Relaxed point defects in TcV4Mo3 (R-3m)

Each is one defect in a periodic cell, named by the atoms that it adds and removes. Nearby atoms may have rearranged, and its site needn't be the most stable one. Unless it was free, the lattice is the bulk crystal's, which may come from another functional.

One V vacancy (Mo21Tc7V27), relaxed in r2SCAN:
55
Lattice="-2.1532 -6.2156 7.027 -6.4595 -1.2431 -7.027 4.3063 -4.9725 -7.027" pbc="T T T"
V -2.149 -8.719 -9.619
V -4.323 -4.968 -9.619
V 0.013 -4.96 -9.619
Mo -2.153 -6.216 -8.812
V -4.295 -7.468 -7.887
V 0.002 -7.445 -7.887
V -2.166 -3.735 -7.887
Tc -2.149 -8.703 -7.018
Tc -4.31 -4.976 -7.018
Tc -0.001 -4.968 -7.018
V -4.311 -9.951 -6.191
V 2.161 -6.217 -6.191
V -4.309 -2.479 -6.191
V -2.153 -6.216 -6.146
Mo -4.307 -7.474 -5.263
Mo 0.014 -7.451 -5.263
Mo -2.166 -3.721 -5.263
Mo -2.216 -11.22 -5.249
Mo 2.212 -3.768 -5.249
Mo -6.456 -3.659 -5.249
V -2.169 -8.723 -4.402
V 0.027 -4.975 -4.402
V -4.317 -4.948 -4.402
Mo -4.31 -10.021 -3.533
Mo -0.01 -9.947 -3.523
Mo -6.456 -6.206 -3.523
Mo -2.153 -6.216 -3.516
Mo 2.221 -6.18 -3.533
Mo 0.007 -2.494 -3.523
Mo -4.37 -2.446 -3.533
V -4.311 -7.454 -2.621
V -0.002 -7.465 -2.621
V -2.147 -3.728 -2.621
Mo -6.45 -8.702 -1.762
Mo -2.173 -8.703 -1.755
Mo 2.148 -8.693 -1.762
Mo -4.298 -4.954 -1.755
Mo 0.011 -4.989 -1.755
Mo -2.158 -1.252 -1.762
V -0.007 -9.953 -0.86
V -6.463 -6.205 -0.86
V -2.153 -6.216 -0.862
V 0.011 -2.488 -0.86
Tc -0.005 -7.477 0.006
Tc -4.319 -7.446 0.006
Tc -2.135 -3.725 0.006
V -2.162 -8.704 0.862
V -4.304 -4.964 0.862
V 0.006 -4.979 0.862
Mo -2.153 -6.216 1.748
V -4.332 -7.453 2.611
V 0.008 -7.484 2.611
V -2.135 -3.71 2.611
V -2.153 -6.216 4.405
Tc -2.153 -6.216 7.022

One Mo vacancy (Mo20Tc7V28), relaxed in r2SCAN:
55
Lattice="-2.1532 -6.2156 7.027 -6.4595 -1.2431 -7.027 4.3063 -4.9725 -7.027" pbc="T T T"
V -2.153 -6.216 -11.424
V -2.144 -8.662 -9.624
V -4.276 -5 -9.624
V -0.039 -4.984 -9.624
V -4.249 -7.434 -7.901
V -0.05 -7.422 -7.901
V -2.16 -3.792 -7.901
Tc -2.146 -8.685 -7.027
Tc -4.296 -4.988 -7.027
Tc -0.018 -4.974 -7.027
V -4.311 -9.945 -6.168
V -2.153 -6.216 -6.212
V 2.156 -6.22 -6.168
V -4.304 -2.482 -6.168
Mo -2.161 -11.178 -5.271
Mo -4.296 -7.469 -5.28
Mo 0.004 -7.445 -5.28
Mo -6.446 -3.728 -5.271
Mo -2.167 -3.733 -5.28
Mo 2.148 -3.742 -5.271
V -2.149 -8.7 -4.401
V -4.307 -4.977 -4.401
V -0.003 -4.969 -4.401
Mo -4.313 -9.961 -3.514
Mo 0.004 -9.935 -3.512
Mo -6.453 -6.224 -3.512
Mo -2.153 -6.216 -3.505
Mo 2.17 -6.213 -3.514
Mo -4.317 -2.473 -3.514
Mo -0.01 -2.488 -3.512
V -4.307 -7.475 -2.609
V 0.014 -7.451 -2.609
V -2.167 -3.721 -2.609
Mo -6.454 -8.727 -1.751
Mo 2.172 -8.685 -1.751
Mo -2.177 -1.235 -1.751
Mo -2.167 -8.719 -1.747
Mo -4.314 -4.952 -1.747
Mo 0.022 -4.976 -1.747
V -0.005 -9.945 -0.868
V -6.457 -6.212 -0.868
V -2.153 -6.216 -0.863
V 0.002 -2.49 -0.868
Tc -4.311 -7.457 0
Tc 0 -7.464 0
Tc -2.149 -3.726 0
V -2.17 -8.701 0.858
V -4.297 -4.958 0.858
V 0.007 -4.988 0.858
Mo -2.153 -6.216 1.753
V -0.006 -7.474 2.625
V -4.317 -7.445 2.625
V -2.136 -3.727 2.625
V -2.153 -6.216 4.41
Tc -2.153 -6.216 7.021

One Tc vacancy (Mo21Tc6V28), relaxed in r2SCAN:
55
Lattice="-2.1532 -6.2156 7.027 -6.4595 -1.2431 -7.027 4.3063 -4.9725 -7.027" pbc="T T T"
V -2.153 -6.215 -13.989
V -2.151 -8.716 -9.615
V -4.319 -4.968 -9.615
V 0.011 -4.963 -9.615
Mo -2.153 -6.215 -8.811
V -4.296 -7.458 -7.893
V -0.005 -7.45 -7.893
V -2.158 -3.738 -7.893
Tc -2.149 -8.702 -7.017
Tc -4.308 -4.976 -7.017
Tc -0.002 -4.969 -7.017
V -4.31 -9.915 -6.186
V 2.13 -6.234 -6.186
V -4.279 -2.497 -6.186
V -2.153 -6.215 -6.148
Mo -2.243 -11.235 -5.261
Mo -4.308 -7.471 -5.265
Mo 0.012 -7.454 -5.265
Mo 2.239 -3.784 -5.261
Mo -2.163 -3.721 -5.265
Mo -6.455 -3.628 -5.261
V -2.166 -8.721 -4.398
V -4.316 -4.952 -4.398
V 0.023 -4.974 -4.398
Mo -4.314 -10.012 -3.531
Mo -0.016 -9.951 -3.528
Mo -6.456 -6.198 -3.528
Mo -2.153 -6.215 -3.511
Mo 2.215 -6.189 -3.531
Mo 0.014 -2.497 -3.528
Mo -4.36 -2.446 -3.531
V -4.311 -7.452 -2.616
V -0.003 -7.466 -2.616
V -2.145 -3.729 -2.616
Mo -2.171 -8.707 -1.751
Mo -4.302 -4.954 -1.751
Mo 0.014 -4.985 -1.751
Mo -6.47 -8.688 -1.75
Mo 2.147 -8.718 -1.75
Mo -2.136 -1.241 -1.75
V -0.004 -9.954 -0.856
V -6.466 -6.207 -0.856
V -2.153 -6.215 -0.86
V 0.011 -2.485 -0.856
Tc -0.006 -7.474 0.005
Tc -4.317 -7.445 0.005
Tc -2.137 -3.727 0.005
V -2.161 -8.702 0.864
V -4.302 -4.966 0.864
V 0.004 -4.979 0.864
Mo -2.153 -6.215 1.751
V -4.329 -7.457 2.617
V 0.011 -7.479 2.617
V -2.141 -3.71 2.617
V -2.153 -6.215 4.385
